Relaxed structures: amorphous SiO2/HfO2 with an oxide layer of 75% La and 25% Be

Each slab has the added oxide between SiO2 below and HfO2 above. Learned potentials melted, quenched and relaxed it. DFT then relaxed only its middle, for up to 12 steps.

A slab (Be2Hf24La6O107Si24), relaxed in r2SCAN:
163
Lattice="10.5 0 0 0 10.5 0 0 0 29" pbc="T T F"
O 8.34 2.939 5.128
O 9.342 5.638 5.367
O 2.795 9.296 5.558
O 4.373 0.968 5.716
O 0.444 3.66 5.726
O 0.24 7.899 5.691
Si 9.357 4.074 5.814
O 2.63 5.498 5.832
O 7.881 7.636 6.088
O 5.598 9.187 6.138
Si 9.432 7.019 6.235
O 2.979 3.093 6.333
O 5.832 3.13 6.256
Si 4.148 9.952 6.263
O 5.072 6.774 6.426
Si 1.552 8.604 6.431
Si 7.42 2.819 6.536
Si 1.805 4.212 6.458
Si 4.413 2.364 6.564
Si 6.339 7.835 6.702
Si 3.541 6.37 6.881
O 8.438 3.956 7.212
O 2.469 7.542 7.295
O 0.802 9.751 7.294
O 7.462 1.465 7.469
O 9.897 6.681 7.775
O 1.189 4.68 7.915
O 3.784 10.035 7.856
O 4.423 2.023 8.153
O 3.766 5.393 8.155
O 6.7 7.83 8.28
Si 0.62 0.262 8.534
O 9.77 1.144 8.52
O 1.883 1.278 8.534
Si 3.447 0.871 8.717
Si 0.252 5.694 8.775
Si 8.202 1.289 8.924
O 7.582 10.316 9.319
Si 7.364 8.691 9.53
Si 3.085 5.747 9.608
O 1.518 6.278 9.661
O 9.811 4.931 9.81
O 8.772 8.141 10.043
O 7.829 2.316 10.082
O 0.826 10.162 10.071
O 3.84 7.053 10.217
O 3.475 0.473 10.287
O 3.407 4.513 10.603
O 6.259 8.543 10.731
Si 2.132 10.41 11.041
O 5.811 3.526 11.145
Si 9.848 4.238 11.266
O 10.286 2.737 11.448
Si 7.311 2.997 11.456
Si 3.327 7.642 11.613
O 2.425 8.925 11.557
O 8.252 4.339 11.748
Si 4.372 3.928 11.771
La 9.129 8.571 12.241
Si 6.208 8.133 12.307
O 1.891 0.776 12.382
O 3.629 2.67 12.39
O 0.218 5.075 12.368
O 2.449 6.555 12.465
O 7.215 6.907 12.628
O 4.608 7.801 12.598
O 7.384 2.281 12.899
O 4.703 4.954 13.005
O 6.76 9.389 13.145
Si 1.008 6.166 13.258
Si 3.033 1.509 13.355
O 0.099 7.429 13.473
O 9.506 10.455 13.624
La 10.239 2.291 13.755
O 4.215 0.61 13.912
La 7.006 4.897 14.018
Hf 3.776 6.26 14.32
O 2.082 2.197 14.477
La 6.392 0.747 14.586
O 1.786 5.607 14.573
O 5.593 7.146 14.9
O 3.274 8.136 15.078
Si 9.63 10.072 15.2
Be 4.774 8.458 15.276
O 10.284 3.842 15.387
O 0.594 9.528 15.549
O 8.467 9.023 15.628
O 6.178 2.872 15.703
O 7.861 5.91 15.752
O 9.299 1.005 15.919
O 3.989 5.272 15.951
La 2.042 3.698 16.209
O 5.616 9.384 16.154
Hf 7.094 7.691 16.251
Hf 1.96 8.506 16.549
O 0.455 7.446 17.507
La 9.31 5.048 17.554
O 2.993 9.858 17.573
Hf 6 2.87 17.657
O 2.919 7.031 17.747
O 8.053 2.989 17.834
O 4.128 3.616 17.837
O 5.667 7.419 17.807
O 0.478 3 17.891
O 8.294 7.424 17.88
Hf 9.419 1.544 17.963
Hf 4.459 5.607 18.015
O 0.442 0.021 18.118
O 5.555 0.972 18.125
Hf 5.034 9.536 18.271
O 6.335 5.078 18.541
Hf 9.8 8.86 18.455
O 8.316 10.465 18.543
O 0.891 5.144 19.335
Hf 2.058 10.342 19.417
Hf 1.888 6.827 19.476
Hf 7.188 6.885 19.498
O 2.397 1.799 19.671
O 6.345 8.984 19.651
O 8.684 5.596 19.836
O 0.903 8.643 19.772
O 3.638 9.072 19.848
Hf 0.947 3.166 19.868
O 3.6 5.662 19.852
Be 7.604 9.871 19.876
O 9.833 1.957 19.958
O 8.701 8.622 20.061
O 7.581 0.075 21.547
O 7.582 3.574 21.546
O 7.582 7.073 21.546
O 2.33 0.076 21.557
O 2.33 3.574 21.556
O 2.331 7.073 21.557
O 10.108 0.069 21.748
O 10.109 3.571 21.747
O 4.856 7.069 21.75
O 10.11 7.071 21.745
O 4.856 0.069 21.752
O 4.856 3.569 21.752
Hf 3.743 1.82 22.043
Hf 8.995 1.82 22.031
Hf 3.743 5.319 22.043
Hf 8.995 5.32 22.031
Hf 3.744 8.819 22.042
Hf 8.996 8.819 22.031
Hf 1.078 0.069 23.139
Hf 6.332 0.068 23.133
Hf 1.078 3.569 23.139
Hf 6.332 3.569 23.133
Hf 1.077 7.069 23.139
Hf 6.332 7.068 23.132
O 2.372 1.823 23.516
O 7.625 1.822 23.503
O 2.372 5.32 23.515
O 7.625 5.322 23.502
O 2.373 8.822 23.513
O 7.624 8.821 23.501
O 5.185 1.819 23.564
O 10.431 1.82 23.559
O 5.185 5.319 23.564
O 10.431 5.321 23.561
O 5.185 8.818 23.564
O 10.431 8.818 23.561

A slab (Be2Hf24La6O107Si24), relaxed in r2SCAN:
163
Lattice="10.5 0 0 0 10.5 0 0 0 29" pbc="T T F"
O 6.88 1.986 5.443
O 9.453 3.037 5.432
O 0.9 5.006 5.536
O 8.8 5.603 5.657
O 7.811 8.13 5.678
O 8.746 0.333 5.816
O 3.539 5.602 5.834
O 6.226 5.941 5.936
Si 8.409 1.913 6.019
O 1.839 7.519 6.046
O 4.389 0.881 6.095
O 4.967 3.49 6.141
Si 9.922 4.499 6.052
Si 2.026 5.938 6.3
Si 7.684 6.596 6.279
O 2.057 10.131 6.347
Si 5.539 1.998 6.365
O 10.185 8.838 6.365
Si 8.664 9.329 6.426
Si 4.941 5.082 6.452
Si 1.22 8.806 6.789
Si 3.386 0.126 7.136
O 8.416 2.32 7.59
O 10.035 4.465 7.681
O 3.985 9.291 7.822
O 5.978 1.661 7.911
O 1.813 5.718 7.901
O 7.998 6.759 7.893
O 8.048 9.364 7.946
O 4.933 5.23 8.056
O 3.024 1.074 8.38
O 1.264 8.725 8.411
O 1.68 3.224 8.478
Si 0.859 4.606 8.595
O 5.887 7.891 8.605
Si 7.259 2.281 8.705
Si 7.469 8.053 8.745
Si 4.512 8.521 9.123
Si 2.78 2.386 9.298
O 6.765 3.696 9.326
O 4.21 3.161 9.404
Si 5.261 4.371 9.399
O 3.388 7.339 9.589
O 7.895 1.315 9.867
Si 1.029 9.184 9.956
O 10.123 10.024 9.985
O 1.032 5.321 10.051
O 8.011 7.945 10.204
Si 2.107 6.579 10.38
O 4.723 9.483 10.425
Si 9.007 0.46 10.706
O 2.204 10.028 10.693
O 2.308 2.248 10.796
O 5.135 5.182 10.809
O 1.065 7.77 10.765
Si 3.611 9.955 11.548
O 9.786 1.492 11.66
O 2.795 5.961 11.737
Si 7.946 8.383 11.739
O 8.089 10.039 11.717
Be 3.388 2.341 11.83
O 4.045 0.935 12.17
Si 4.179 5.149 12.158
O 9.299 7.726 12.334
O 6.63 7.974 12.5
O 3.944 3.586 12.585
O 3.504 9.045 12.874
Si 10.218 1.297 13.218
La 6.501 1.384 13.364
O 8.382 5.53 13.533
O 4.572 5.935 13.525
O 0.878 2.314 13.59
Si 9.329 6.853 13.698
O 0.184 10.296 13.748
O 0.294 6.302 14.031
O 8.843 1.414 14.108
O 6.774 3.523 14.198
La 2.362 7.276 14.171
La 2.612 0.611 14.572
La 5.971 7.843 14.597
O 7.026 9.976 14.599
Si 7.657 4.739 14.77
O 8.729 7.91 14.791
O 4.979 1.413 15.029
Hf 8.966 9.947 14.968
La 0.58 4.065 15.177
La 4.536 3.983 15.406
O 6.62 5.802 15.466
O 2.483 5.437 15.637
O 2.485 9.07 15.577
O 2.433 2.549 15.709
O 8.732 4.528 15.969
Be 5.119 0.677 16.377
O 9.051 10.222 16.863
O 3.758 0.569 17.156
O 6.195 0.086 17.303
O 6.126 4.106 17.335
O 1.2 0.406 17.449
O 3.577 7.335 17.404
O 6.25 7.549 17.387
O 0.94 3.873 17.498
O 1.048 7.369 17.461
O 3.552 3.92 17.576
Hf 7.444 5.712 17.573
O 8.709 7.421 17.563
Hf 2.358 9.069 17.667
Hf 2.381 2.155 17.77
Hf 2.394 5.685 17.831
Hf 7.604 9.111 17.914
O 9.179 2.057 18.712
O 9.041 5.33 18.795
Hf 10.246 0.395 18.922
Hf 5.064 0.483 19.031
Hf 5.06 3.838 19.021
Hf 4.921 7.422 18.989
Hf 10.203 7.351 18.957
Hf 10.16 3.713 19.065
O 3.837 9.228 19.07
O 3.798 2.092 19.212
O 3.846 5.678 19.28
O 9.066 9.24 19.292
O 1.06 5.673 19.447
O 6.399 5.725 19.382
O 1.091 9.082 19.374
O 1.125 2.104 19.467
O 6.269 2.135 19.494
O 6.346 9.155 19.507
O 5.199 0.393 21.117
O 10.448 0.39 21.113
O 5.198 3.89 21.117
O 10.447 3.885 21.109
O 5.198 7.39 21.116
O 10.446 7.389 21.109
O 2.479 0.389 21.308
O 7.729 0.395 21.311
O 2.478 3.892 21.304
O 7.727 3.893 21.311
O 2.477 7.39 21.309
O 7.727 7.394 21.316
Hf 1.363 2.139 21.59
Hf 6.613 2.143 21.6
Hf 1.365 5.638 21.591
Hf 6.615 5.642 21.601
Hf 1.365 9.14 21.593
Hf 6.616 9.144 21.599
Hf 3.951 0.39 22.7
Hf 9.202 0.392 22.7
Hf 3.949 3.89 22.7
Hf 9.203 3.89 22.698
Hf 3.951 7.389 22.701
Hf 9.205 7.39 22.701
O 0.001 2.141 23.069
O 2.806 2.142 23.116
O 5.249 2.14 23.077
O 8.057 2.143 23.125
O 0.001 5.638 23.066
O 2.806 5.64 23.122
O 5.249 5.641 23.076
O 8.059 5.641 23.127
O 0.001 9.135 23.069
O 2.807 9.141 23.122
O 5.249 9.139 23.073
O 8.059 9.146 23.126

A slab (Be2Hf24La6O107Si24), relaxed in r2SCAN:
163
Lattice="10.5 0 0 0 10.5 0 0 0 30" pbc="T T F"
O 8.882 0.385 5.453
O 0.942 1.291 5.547
O 3.593 0.827 5.68
O 0.524 9.231 5.676
O 6.196 0.616 5.766
O 0.556 6.672 5.907
Si 10.387 0.167 6.033
O 7.774 2.646 6.246
O 2.601 3.229 6.189
Si 7.65 1.052 6.299
Si 2.325 1.642 6.289
O 9.667 4.363 6.404
O 2.803 8.039 6.412
Si 1.197 8.036 6.528
O 5.389 7.23 6.595
Si 4.857 0.524 6.664
O 7.023 5.058 6.669
Si 8.195 3.984 7.025
O 4.294 5.002 7
Si 0.125 5.529 6.974
Si 5.708 5.776 7.257
Si 4.173 8.086 7.273
Si 2.924 4.26 7.404
O 4.696 9.592 7.365
O 10.269 0.291 7.644
O 1.544 5.079 7.634
O 7.701 0.554 7.851
O 2.305 1.253 7.892
O 4.858 1.587 7.922
O 9.619 6.216 8.068
O 0.794 8.129 8.126
O 8.791 8.791 8.548
O 8.339 3.732 8.622
Si 8.999 10.402 8.553
Si 3.509 1.893 8.799
O 3.242 3.494 8.809
O 5.988 5.991 8.845
O 3.883 7.493 8.767
Si 9.894 7.629 8.804
Si 4.984 6.896 9.802
O 9.393 0.328 10.056
O 3.679 1.384 10.313
O 9.911 7.393 10.413
O 5.968 7.966 10.5
O 5.821 3.029 10.663
La 7.777 4.15 10.689
O 9.915 2.916 10.819
O 1.779 4.663 10.979
O 4.182 6.071 10.99
O 1.932 7.376 11.062
Si 9.512 1.437 11.205
Si 4.804 2.013 11.325
Si 2.595 5.93 11.434
Si 0.45 7.682 11.598
O 8.041 1.498 11.898
Si 6.544 8.088 12.026
O 5.554 0.742 12.054
O 0.334 9.137 12.225
O 7.496 9.414 12.248
O 7.431 6.739 12.329
O 0.107 1.128 12.405
O 3.941 2.779 12.516
Si 7.03 0.445 12.621
La 0.812 3.601 12.7
O 9.066 4.455 12.852
O 0.107 6.673 12.875
O 5.314 8.249 13.03
O 2.436 5.891 13.104
Si 0.636 10.33 13.266
O 2.242 0.041 13.44
O 6.283 2.977 13.888
Hf 8.606 6.009 13.888
Si 4.689 2.873 13.976
O 7.274 0.592 14.237
La 4.505 6.569 14.162
Si 1.098 6.527 14.297
O 10.318 10.209 14.649
O 4.308 1.438 14.711
O 4.12 4.183 14.72
Si 2.828 0.78 14.787
Be 7.076 2.051 14.804
O 2.174 7.561 14.944
O 6.927 6.764 15.041
O 1.793 2.015 15.08
O 0.953 5.093 15.078
O 10.05 7.125 15.133
O 8.712 4.904 15.554
La 8.18 9.189 15.578
O 2.72 10.153 15.969
O 7.481 2.48 16.24
Be 8.079 3.968 16.598
O 4.327 6.672 16.564
La 2.862 4.086 16.696
O 6.233 8.812 16.73
La 0.486 0.805 16.774
Hf 10.008 5.861 16.874
Hf 2.642 8.273 16.862
Hf 6.336 6.579 16.995
O 8.485 7.162 17.406
O 8.855 10.451 17.441
O 6.772 4.632 17.473
O 4.449 2.772 17.584
O 9.325 4.084 17.708
O 1.521 6.102 17.661
O 1.458 2.627 17.817
O 1.091 9.11 17.808
Hf 6.286 2.583 17.876
O 3.738 8.961 18.302
O 6.41 0.66 18.471
Hf 5.619 9.311 18.534
O 6.279 7.405 18.863
O 9.939 6.169 19.296
Hf 8.496 0.407 19.373
O 10.498 1 19.485
O 7.703 2.521 19.548
Hf 8.317 7.529 19.505
Hf 1.515 2.395 19.741
O 2.778 4.187 19.728
Hf 8.859 4.251 19.693
Hf 1.41 5.732 19.731
O 9.728 9.061 19.808
Hf 1.214 9.461 19.778
O 2.562 0.594 19.892
O 2.137 7.606 20.034
O 7.227 9.355 19.989
O 7.519 5.694 20.135
O 0.244 3.944 20.287
O 4.793 2.35 21.03
O 4.721 9.338 20.986
O 4.697 5.885 21.128
O 8.14 0.666 21.566
O 8.13 7.611 21.635
Hf 3.719 0.612 21.668
O 2.35 2.383 21.741
O 8.157 3.912 21.662
Hf 3.768 4.112 21.679
O 2.255 5.794 21.728
Hf 3.67 7.598 21.674
O 2.26 9.393 21.747
Hf 6.653 2.347 21.986
Hf 6.652 5.851 21.986
Hf 6.653 9.348 21.989
O 5.763 0.598 22.611
O 10.238 2.339 22.642
O 5.764 4.099 22.604
O 10.237 5.844 22.645
O 5.762 7.598 22.613
O 10.237 9.342 22.654
Hf 9.176 4.097 23.346
Hf 9.175 0.596 23.358
Hf 9.175 7.597 23.354
O 2.815 0.595 23.532
O 2.817 4.098 23.53
O 2.819 7.597 23.542
Hf 1.489 2.344 23.579
Hf 1.49 5.845 23.581
Hf 1.49 9.342 23.584
O 7.961 2.346 23.705
O 7.959 5.841 23.701
O 7.958 9.342 23.712
O 0.449 0.597 24.428
O 0.45 4.092 24.418
O 0.448 7.591 24.426

A slab (Be2Hf24La6O107Si24), relaxed in r2SCAN:
163
Lattice="10.5 0 0 0 10.5 0 0 0 29" pbc="T T F"
O 8.595 2.858 5.125
O 0.786 3.398 5.301
O 10.207 0.818 5.39
O 5.875 2.416 5.447
O 2.65 5.409 5.464
O 3.262 2.797 5.6
Si 10.053 2.413 5.728
O 3.583 8.041 5.673
O 1.741 9.798 5.666
O 4.184 0.282 5.886
Si 7.246 3.088 6.027
Si 2.167 3.931 6.005
Si 4.482 1.883 6.131
O 9.866 8.601 6.084
O 5.073 6.066 6.238
Si 0.245 10.005 6.2
O 7.181 4.684 6.309
Si 3.532 6.531 6.277
O 7.477 7.368 6.275
Si 3.209 9.513 6.261
Si 6.567 6.095 6.812
Si 8.673 8.107 7.108
O 10.048 2.59 7.338
O 7.49 2.323 7.436
O 2.063 4.099 7.639
O 4.572 2.184 7.72
O 2.935 6.519 7.798
O 0.291 10.341 7.79
O 3.147 9.309 7.863
O 8.343 9.506 7.902
Si 8.811 2.454 8.358
O 6.499 6.269 8.433
O 8.938 7.068 8.377
Si 2.335 5.307 8.71
O 8.576 4.155 8.835
Si 9.527 10.202 8.8
Si 8.089 5.758 9.01
Si 4.053 2.638 9.213
O 9.072 1.216 9.31
Si 3.245 9.947 9.419
O 3.402 4.182 9.495
O 3.348 1.17 9.625
O 1.166 5.871 9.589
O 4.627 9.38 10.1
O 9.57 9.457 10.248
O 5.314 2.704 10.266
O 2.076 9.479 10.389
O 8.202 6.017 10.569
O 5.657 5.297 11.113
Si 1.063 5.883 11.234
La 4.623 7.229 11.336
Si 5.979 3.769 11.407
O 7.272 10.449 11.444
O 7.524 3.311 11.456
O 0.45 4.452 11.595
O 10.391 6.999 11.604
Si 8.612 9.628 11.593
La 5.16 0.543 11.782
O 2.425 6.566 11.75
Si 8.803 6.679 11.912
O 8.098 8.119 12.109
Hf 9.245 3.757 12.367
La 1.25 8.936 12.538
O 5.224 3.334 12.775
O 9.535 10.101 12.83
O 8.649 5.577 13.051
O 5.024 8.738 13.137
O 9.826 2.29 13.32
O 3.852 1.435 13.742
O 1.304 0.35 13.797
Be 10.308 0.907 13.839
O 6.402 1.383 13.938
Si 5.132 2.382 14.116
O 0.461 7.614 14.443
O 2.795 8.497 14.497
O 1.782 5.074 14.575
La 7.543 10.043 14.626
Si 4.425 8.553 14.7
Si 0.742 6.148 15.088
Hf 2.687 0.428 15.228
O 9.593 0.693 15.284
O 9.84 5.386 15.419
O 5.029 7.223 15.412
O 5.018 3.209 15.483
O 4.61 9.972 15.467
Be 1.582 8.266 15.595
O 2.25 1.991 16.2
O 7.037 8.771 16.343
La 2.9 4.093 16.429
O 8.925 3.105 16.478
O 1.429 6.786 16.491
O 1.563 9.585 16.48
Si 9.169 1.465 16.618
Si 9.051 4.75 16.642
O 7.56 5.345 16.82
O 7.652 0.901 16.905
Hf 6.114 6.962 17.131
La 6.297 3.105 17.564
O 10.116 1.075 17.907
O 5.093 5.267 17.887
O 9.951 5.071 17.982
O 4.865 8.452 17.972
Hf 6.566 9.878 18.069
O 5.393 1.051 18.163
O 10.094 8.285 18.332
Hf 1.019 9.872 18.433
O 3.589 3.033 18.531
Hf 0.952 6.616 18.511
O 7.156 7.953 18.614
O 2.375 5.312 18.851
O 2.088 8.159 19.075
O 2.71 0.101 19.217
O 8.035 2.988 19.244
O 7.982 10.19 19.512
Hf 4.131 1.422 19.642
Hf 4.123 4.803 19.653
Hf 3.972 8.479 19.732
Hf 9.213 1.357 19.824
Hf 8.727 8.041 19.808
Hf 9.071 4.656 19.857
O 7.92 6.194 20.04
O 4.778 6.673 20.226
O 5.181 10.042 20.23
O 0.033 10.259 20.228
O 10.377 3.03 20.313
O 5.262 3.15 20.287
O 10.428 6.472 20.253
O 3.981 1.328 21.901
O 9.231 1.333 21.895
O 3.977 4.831 21.898
O 9.226 4.833 21.896
O 3.98 8.331 21.901
O 9.229 8.325 21.898
O 1.257 1.326 22.097
O 6.509 1.328 22.087
O 1.255 4.828 22.101
O 6.504 4.828 22.089
O 1.257 8.321 22.099
O 6.506 8.328 22.089
Hf 0.142 3.077 22.382
Hf 5.391 3.077 22.379
Hf 0.14 6.574 22.388
Hf 5.39 6.577 22.378
Hf 0.144 10.075 22.382
Hf 5.39 10.078 22.383
Hf 2.728 1.325 23.486
Hf 7.978 1.328 23.478
Hf 2.729 4.825 23.487
Hf 7.975 4.827 23.48
Hf 2.728 8.324 23.488
Hf 7.975 8.326 23.48
O 9.27 10.08 23.848
O 1.579 3.076 23.913
O 4.021 3.076 23.852
O 6.828 3.077 23.905
O 9.269 3.079 23.851
O 1.581 6.575 23.919
O 4.024 6.577 23.855
O 6.828 6.578 23.904
O 9.27 6.576 23.86
O 1.579 10.073 23.911
O 4.021 10.08 23.858
O 6.829 10.078 23.906

A slab (Be2Hf24La6O107Si24), relaxed in r2SCAN:
163
Lattice="10.5 0 0 0 10.5 0 0 0 29" pbc="T T F"
O 2.804 2.815 5.281
O 8.186 3.61 5.263
O 5.684 2.677 5.429
O 4.209 0.537 5.492
O 9.304 6.249 5.519
O 7.726 0.898 5.647
O 0.268 4.088 5.602
O 0.856 7.983 5.704
Si 4.201 2.12 5.854
Si 7.235 2.443 5.937
Si 9.264 4.665 5.936
O 8.827 8.846 5.945
O 6.186 9.282 5.925
O 3.549 8.567 6.012
Si 1.425 3.113 6.173
Si 9.853 7.605 6.255
Si 4.667 9.713 6.313
Si 7.643 9.903 6.338
O 0.707 1.694 6.567
Si 2.077 8.446 6.688
O 1.689 9.894 7.292
O 4.124 2.274 7.46
O 8.797 4.752 7.49
O 7.365 2.613 7.559
O 1.978 3.761 7.558
Si 0.971 0.713 7.85
O 2.145 7.383 7.92
O 10.065 7.369 7.882
O 4.688 10.034 7.902
O 7.71 10.076 7.949
Si 2.926 2.761 8.427
Si 7.881 3.848 8.477
O 10.11 0.345 8.612
Si 6.17 10.157 8.71
O 1.993 1.491 8.857
Si 0.854 7.152 8.885
O 6.845 4.93 9.194
O 6.149 1.058 9.517
O 0.694 5.7 9.562
O 6.17 8.831 9.61
O 3.496 3.448 9.745
O 8.191 2.9 9.806
O 1.324 8.249 10.041
Si 9.729 10.378 10.113
O 9.505 8.805 10.376
Si 7.303 1.702 10.483
O 8.391 6.5 10.495
O 8.35 0.47 10.712
Si 7.015 5.654 10.673
O 3.824 8.118 10.805
Si 5.42 8.337 10.945
Si 0.716 5.246 11.141
O 0.251 0.567 11.185
O 5.96 6.822 11.187
Si 2.347 8.614 11.231
Si 3.248 3.632 11.349
Si 9.255 7.527 11.369
O 2.29 4.965 11.533
O 2.636 10.237 11.473
O 10.389 4.024 11.708
O 2.245 2.385 11.831
O 0.063 6.616 11.848
O 7.044 4.679 11.927
Si 1.648 0.904 12.012
O 6.667 1.868 11.963
O 5.68 9.413 12.121
O 4.588 3.668 12.158
Be 6.134 3.51 12.5
Be 5.896 0.484 12.742
O 1.949 8.172 12.716
O 8.712 8.087 12.763
La 9.092 0.187 13.348
O 4.591 0.946 13.435
O 1.078 0.829 13.541
La 0.465 3.488 13.867
La 3.803 9.065 13.856
O 6.899 0.118 14.083
O 6.396 3.53 14.131
La 6.788 6.417 14.179
O 4.184 6.577 14.407
La 0 7.16 14.421
O 1.689 5.476 14.478
O 9.143 2.207 14.599
O 9.095 4.997 14.629
Hf 4.862 2.189 14.949
O 3.778 3.949 14.997
Si 3.218 5.49 15.054
O 5.808 8.423 15.12
O 10.219 9.621 15.063
O 8.363 7.787 15.306
O 2.713 1.766 15.373
Si 6.356 9.893 15.433
Hf 7.905 3.537 15.506
O 2.458 9.24 15.748
Hf 1.302 0.378 15.878
O 4.955 0.121 15.956
O 6.633 2.122 16.164
O 6.779 5.35 16.392
O 0.74 2.816 16.685
O 2.955 5.45 16.7
Hf 9.027 8.929 16.74
O 7.343 10.161 16.701
Hf 2.786 3.292 16.842
O 10.283 7.363 17.23
O 4.462 2.402 17.292
O 10.393 10.406 17.416
Hf 3.688 9.233 17.543
O 2.381 0.471 17.712
Hf 5.916 1.11 17.794
O 4.591 7.399 17.881
O 8.636 3.342 17.958
Hf 6.377 6.426 17.986
O 7.805 7.915 18.151
Hf 0.167 3.38 18.521
O 2.132 3.89 18.643
O 5.051 10.066 18.639
O 2.342 8.633 18.86
La 2.772 6.195 18.976
Hf 9.454 6.994 19.015
Hf 1.03 10.31 19.04
O 7.938 5.644 19.141
O 5.565 5.068 19.371
O 6.361 2.031 19.457
Hf 7.371 3.769 19.483
O 0.091 5.319 19.467
O 0.266 1.707 19.554
O 10.315 8.758 19.615
O 3.828 0.044 21.189
O 9.079 0.038 21.189
O 3.825 3.533 21.186
O 9.075 3.541 21.189
O 3.83 7.039 21.184
O 9.078 7.038 21.19
O 1.105 0.038 21.387
O 6.358 0.039 21.38
O 1.103 3.539 21.385
O 6.353 3.536 21.383
O 1.106 7.037 21.379
O 6.356 7.039 21.386
Hf 5.239 1.787 21.673
Hf 10.491 1.788 21.673
Hf 5.242 5.287 21.669
Hf 10.489 5.288 21.673
Hf 5.244 8.789 21.671
Hf 10.492 8.787 21.673
Hf 2.577 0.038 22.774
Hf 7.827 0.038 22.773
Hf 2.577 3.537 22.772
Hf 7.824 3.537 22.773
Hf 2.578 7.036 22.768
Hf 7.828 7.037 22.776
O 3.87 1.789 23.148
O 9.119 1.79 23.144
O 3.872 5.287 23.139
O 9.121 5.289 23.148
O 3.872 8.79 23.14
O 9.122 8.788 23.146
O 1.429 1.788 23.2
O 6.678 1.787 23.199
O 1.431 5.29 23.198
O 6.679 5.287 23.197
O 1.431 8.785 23.199
O 6.68 8.791 23.201

A slab (Be2Hf24La6O107Si24), relaxed in r2SCAN:
163
Lattice="10.5 0 0 0 10.5 0 0 0 29" pbc="T T F"
O 7.322 1.73 5.255
O 6.641 9.567 5.334
O 9.236 10.458 5.363
O 7.495 7.1 5.521
O 0.609 8.67 5.479
O 7.77 4.581 5.572
O 1.306 0.767 5.723
Si 7.697 0.242 5.807
O 10.034 6.24 5.786
O 4.83 7.526 5.922
O 2.22 6.694 5.98
Si 0.179 10.134 6.018
Si 6.352 8.117 6.066
O 3.028 2.708 6.193
Si 7.357 3.101 6.161
Si 8.454 5.959 6.163
O 4.219 4.967 6.283
Si 0.727 7.261 6.28
Si 3.73 6.478 6.547
O 5.844 3.1 6.778
Si 1.938 1.7 6.895
Si 4.263 3.494 6.949
O 8.655 2.882 7.09
O 7.672 0.173 7.441
O 6.643 8.289 7.649
O 0.143 10.117 7.648
O 0.671 2.4 7.696
O 8.443 6.073 7.796
O 0.541 7.594 7.881
O 2.887 0.908 7.982
O 3.634 6.554 8.144
Si 9.725 2.888 8.277
Si 7.491 9.409 8.45
O 3.903 3.24 8.542
Si 0.024 8.908 8.729
O 10.012 4.357 8.912
O 8.922 8.795 8.903
Si 3.564 1.795 9.203
Si 8.88 5.52 9.25
Be 0.778 6.487 9.353
O 9.391 1.932 9.563
O 4.895 1.04 9.671
Si 3.593 6.421 9.767
O 6.773 9.797 9.818
O 7.531 5.053 9.971
O 2.022 6.035 10.005
O 9.909 6.485 10.052
O 0.825 8.975 10.061
O 4.829 5.459 10.227
O 2.601 2.121 10.419
O 3.751 7.868 10.486
Si 5.807 0.219 10.719
Si 6.238 5.143 11.013
Si 9.835 1.96 11.145
O 0.509 3.014 11.488
O 10.333 0.447 11.594
Si 0.788 9.587 11.6
O 6.668 1.134 11.687
O 4.948 9.819 11.725
Si 2.139 2.888 11.787
O 6.219 3.699 11.75
Si 3.671 8.85 11.774
O 2.371 9.829 11.757
O 6.519 6.352 12.012
O 8.662 2.555 12.051
O 2.503 4.38 12.157
La 0.492 5.742 12.378
Si 7.081 2.505 12.48
O 0.173 8.56 12.643
O 2.522 1.842 12.965
O 8.935 5.996 13.124
O 3.716 8.102 13.175
Si 7.415 6.518 13.404
O 7.346 8.108 13.746
O 6.955 2.358 14.039
Be 3.506 6.921 14.078
La 8.926 9.731 14.053
O 2.088 6.241 14.219
O 6.688 5.599 14.518
Hf 3.412 2.186 14.67
O 1.023 3.869 14.867
O 3.713 4.145 15.01
O 4.865 1.034 15.106
Si 2.254 4.891 15.153
O 4.423 6.84 15.259
La 5.062 9.158 15.302
O 9.426 1.459 15.527
O 9.807 8.765 15.861
O 7.285 9.767 15.867
O 2.15 1.682 16.063
Hf 5.707 5.553 16.234
La 7.057 1.744 16.333
Hf 0.287 2.518 16.314
O 2.998 9.379 16.327
La 1.405 7.882 16.528
O 2.11 5.446 16.654
O 7.213 4.153 16.841
O 7.208 6.809 16.975
Hf 8.259 8.667 17.234
O 9.875 3.897 17.604
O 5.267 0.118 17.697
O 4.703 3.998 17.715
O 4.692 6.678 17.823
O 9.61 7.058 17.88
La 2.938 0.429 18.037
Hf 8.353 5.335 17.975
O 8.611 10.475 18.118
O 0.677 1.653 18.206
Hf 3.159 5.27 18.424
O 1.064 9.375 18.511
O 1.954 6.849 18.842
O 6.867 1.991 18.974
O 6.944 8.68 18.986
O 2.079 3.79 19.154
Hf 10.146 0.123 19.294
Hf 5.664 3.491 19.45
O 6.935 5.292 19.378
Hf 6.052 0.114 19.451
Hf 0.217 3.441 19.455
Hf 5.636 7.226 19.481
Hf 0.209 7.24 19.567
O 4.489 1.754 19.932
O 9.793 5.333 19.868
O 4.554 8.905 19.967
O 9.569 1.907 20.096
O 4.384 5.348 20.055
O 9.561 8.813 20.078
O 0.357 0.092 21.644
O 5.606 0.092 21.634
O 0.355 3.59 21.641
O 5.604 3.595 21.634
O 0.357 7.096 21.64
O 5.605 7.091 21.632
O 3.078 0.096 21.827
O 8.331 0.093 21.834
O 3.075 3.593 21.826
O 8.329 3.594 21.834
O 3.079 7.093 21.834
O 8.328 7.096 21.829
Hf 4.194 1.845 22.113
Hf 9.446 1.844 22.126
Hf 4.192 5.342 22.116
Hf 9.442 5.346 22.119
Hf 4.195 8.845 22.114
Hf 9.447 8.843 22.125
Hf 1.613 0.092 23.225
Hf 6.858 0.091 23.22
Hf 1.608 3.591 23.224
Hf 6.856 3.593 23.22
Hf 1.608 7.093 23.224
Hf 6.855 7.092 23.219
O 0.314 1.844 23.602
O 2.758 1.843 23.643
O 5.562 1.846 23.587
O 8.003 1.843 23.647
O 0.311 5.347 23.592
O 2.753 5.339 23.644
O 5.558 5.344 23.591
O 8.001 5.346 23.643
O 0.316 8.842 23.599
O 2.759 8.846 23.643
O 5.563 8.844 23.588
O 8.005 8.841 23.647
